Relaxed crystal structures

Bi2HBO5 (Cm), relaxed in r2SCAN:
{"group": "Cm", "cell": {"a": 5.655, "b": 14.765, "c": 3.714, "beta": 131.31}, "sites": [["Bi", "4b", 0, 0.1672, 0], ["O", "4b", 0.4425, 0.2417, 0.4409], ["O", "4b", 0.254, 0.0815, -0.2412], ["B", "2a", 0.3907, 0, -0.1713], ["O", "2a", 0.6832, 0, -0.0671], ["H", "2a", -0.1347, 0, 0.2746]]}

Lu3BO6 (Cmc21), relaxed in r2SCAN:
{"group": "Cmc2_1", "cell": {"a": 8.526, "b": 10.651, "c": 5.047}, "sites": [["Lu", "8b", 0.1902, 0.108, 0.42], ["Lu", "4a", 0, 0.3952, 0.371], ["B", "4a", 0, 0.1937, -0.0311], ["O", "8b", 0.1404, 0.2556, 0.0968], ["O", "8b", 0.3393, 0.0156, 0.1484], ["O", "4a", 0, 0.0604, 0.0723], ["O", "4a", 0, 0.2062, 0.6728]]}

Bi3O3(BO3) (R-3), relaxed in r2SCAN:
{"group": "R-3", "cell": {"a": 10.028, "c": 10.264}, "sites": [["Bi", "18f", 0.0482, 0.2492, 0.1455], ["B", "6c", 0, 0, 0.3427], ["O", "18f", 0.0441, 0.2086, 0.9013], ["O", "18f", 0.0457, 0.1552, 0.3398]]}

Yb2LuO2(BO3) (P2/m), relaxed in r2SCAN:
{"group": "P2/m", "cell": {"a": 11.593, "b": 3.427, "c": 5.972, "beta": 95.07}, "sites": [["Lu", "1a", 0, 0, 0], ["Lu", "1f", 0, 0.5, 0.5], ["Yb", "1d", 0.5, 0, 0], ["Yb", "1g", 0.5, 0, 0.5], ["Yb", "2n", 0.273, 0.5, 0.2131], ["B", "2m", 0.2306, 0, 0.7026], ["O", "2m", 0.1051, 0, 0.6758], ["O", "2m", 0.2818, 0, 0.9196], ["O", "2m", 0.2878, 0, 0.511], ["O", "2n", 0.0791, 0.5, 0.1885], ["O", "2n", 0.4676, 0.5, 0.2441]]}

Yb2(BO3)F (Amm2), relaxed in r2SCAN:
{"group": "Amm2", "cell": {"a": 3.858, "b": 5.205, "c": 9.043}, "sites": [["Yb", "2a", 0, 0, 0], ["Yb", "2b", 0.5, 0, 0.3519], ["B", "2a", 0, 0, 0.6938], ["O", "2a", 0, 0, 0.5411], ["O", "4d", 0, 0.2265, 0.7749], ["F", "2b", 0.5, 0, 0.1027]]}

LuHfBO5 (C2/c), relaxed in r2SCAN:
{"group": "C2/c", "cell": {"a": 6.308, "b": 8.483, "c": 7.078, "beta": 111.05}, "sites": [["Lu", "4e", 0, 0.1496, 0.25], ["Hf", "4b", 0.5, 0, 0.5], ["B", "4e", 0, 0.1816, 0.75], ["O", "4e", 0.5, 0.1027, 0.75], ["O", "8f", 0.1577, 0.0724, 0.907], ["O", "8f", 0.3816, 0.2163, 0.3535]]}
